Relaxed structures: Tb on BP(110)

The contact is strained to fit the semiconductor's face, in one or more orientations, and the learned potential PET-MAD chose the terminations. DFT then relaxed each cell, with the semiconductor's middle held.

A periodic cell with two interfaces (B55P62Tb31), relaxed in r2SCAN:
148
Lattice="-6.4092 0 0 -3.2046 -9.064 0 -1.8148 -1.9817 41.1072" pbc="T T T"
B -8.012 -6.798 0.801
B -4.807 -6.798 0.801
P -6.409 -5.665 0.801
P -3.205 -5.665 0.801
B -4.807 -2.266 0.801
B -1.602 -2.266 0.801
P -6.409 -1.133 0.801
P -3.205 -1.133 0.801
B -9.614 -9.064 2.403
B -6.409 -9.064 2.403
P -8.012 -7.931 2.403
P -4.807 -7.931 2.403
B -6.409 -4.532 2.403
B -3.205 -4.532 2.403
P -4.807 -3.399 2.403
P -1.602 -3.399 2.403
B -8.012 -6.798 4.006
B -4.807 -6.798 4.006
P -6.409 -5.665 4.006
P -3.205 -5.665 4.006
B -4.807 -2.266 4.006
B -1.602 -2.266 4.006
P -6.409 -1.133 4.006
P -3.205 -1.133 4.006
B -9.615 -9.068 5.624
B -6.41 -9.064 5.605
P -8.014 -7.933 5.622
P -4.806 -7.933 5.624
B -6.41 -4.539 5.602
B -3.206 -4.535 5.613
P -4.809 -3.399 5.611
P -1.601 -3.401 5.612
B -8.014 -6.811 7.243
B -4.81 -6.811 7.248
P -6.412 -5.676 7.199
P -3.207 -5.677 7.221
B -4.804 -2.261 7.211
B -1.609 -2.264 7.212
P -6.411 -1.13 7.245
P -3.205 -1.123 7.206
B -6.412 -9.069 8.807
B -6.414 -4.522 8.762
B -3.209 -4.53 8.804
P -4.823 -3.4 8.809
P -1.595 -3.4 8.812
B -9.616 -9.061 8.874
P -8.005 -7.939 8.882
P -4.815 -7.937 8.893
P -6.41 -5.661 10.319
P -3.202 -5.725 10.418
B -4.812 -2.255 10.397
B -1.617 -2.254 10.398
P -3.214 -1.127 10.393
B -7.964 -6.813 10.491
B -4.858 -6.813 10.514
P -6.413 -1.078 10.53
B -3.2 -4.648 12.001
P -4.687 -3.416 11.969
P -1.692 -3.397 11.996
Tb -3.151 -7.31 12.701
Tb -6.327 -8.936 12.846
Tb -6.411 -5.364 12.937
Tb -6.387 -1.904 13.374
Tb -3.243 -3.634 14.285
P -7.569 -7.161 14.688
P -4.339 -8.992 14.814
P -6.902 -3.765 15.339
Tb -5.248 -6.86 16.217
Tb -8.348 -9.17 16.331
Tb -1.885 -1.75 16.832
Tb -8.382 -5.515 16.903
Tb -5.004 -3.518 17.287
Tb -3.848 -8.927 19.599
Tb -7.013 -7.216 19.592
Tb -3.951 -1.641 19.722
Tb -3.972 -5.4 19.764
Tb -7.245 -3.543 19.875
Tb -8.151 -8.955 22.428
Tb -5.005 -7.111 22.477
Tb -4.992 -3.505 22.503
Tb -1.873 -1.633 22.513
Tb -8.234 -5.462 22.573
Tb -10.028 -8.885 25.155
Tb -7.37 -3.425 25.18
Tb -4.298 -1.88 25.541
Tb -6.803 -7.344 25.571
Tb -3.979 -5.341 25.625
P -5.637 -3.791 27.208
P -4.453 -7.513 27.315
B -6.029 -1.932 27.711
Tb -5.355 -10.119 27.795
Tb -7.981 -4.874 28.375
Tb -8.639 -8.571 28.76
Tb -4.406 -3.237 29.591
Tb -5.516 -7.158 29.845
P -6.55 -9.745 30.346
B -8.007 -6.388 30.549
P -3.313 -5.5 30.564
P -6.619 -4.888 30.658
Tb -7.109 -1.769 30.682
B -6.535 -8.794 32.203
B -9.717 -8.702 32.193
P -8.109 -7.603 32.169
B -3.492 -4.352 32.254
P -5.058 -3.107 32.332
P -4.915 -7.668 32.374
B -6.665 -4.194 32.443
P -8.353 -3.202 32.428
P -9.775 -9.891 33.81
P -6.607 -9.897 33.858
B -8.202 -6.523 33.862
B -5.023 -6.531 33.943
P -6.616 -5.4 33.938
P -3.431 -5.423 33.885
B -4.983 -1.968 33.904
B -1.822 -1.96 33.911
B -9.823 -8.785 35.475
B -6.621 -8.777 35.483
P -8.223 -7.651 35.476
P -5.019 -7.659 35.516
B -6.615 -4.241 35.511
B -3.406 -4.248 35.484
P -8.212 -3.099 35.507
P -5.007 -3.11 35.5
P -9.826 -9.913 37.101
P -6.622 -9.913 37.101
B -8.224 -6.514 37.101
B -5.019 -6.514 37.101
P -6.622 -5.381 37.101
P -3.417 -5.381 37.101
B -5.019 -1.982 37.101
B -1.815 -1.982 37.101
B -9.826 -8.78 38.704
B -6.622 -8.78 38.704
P -8.224 -7.647 38.704
P -5.019 -7.647 38.704
B -6.622 -4.248 38.704
B -3.417 -4.248 38.704
P -8.224 -3.115 38.704
P -5.019 -3.115 38.704
P -9.826 -9.913 40.306
P -6.622 -9.913 40.306
B -8.224 -6.514 40.306
B -5.019 -6.514 40.306
P -6.622 -5.381 40.306
P -3.417 -5.381 40.306
B -5.019 -1.982 40.306
B -1.815 -1.982 40.306
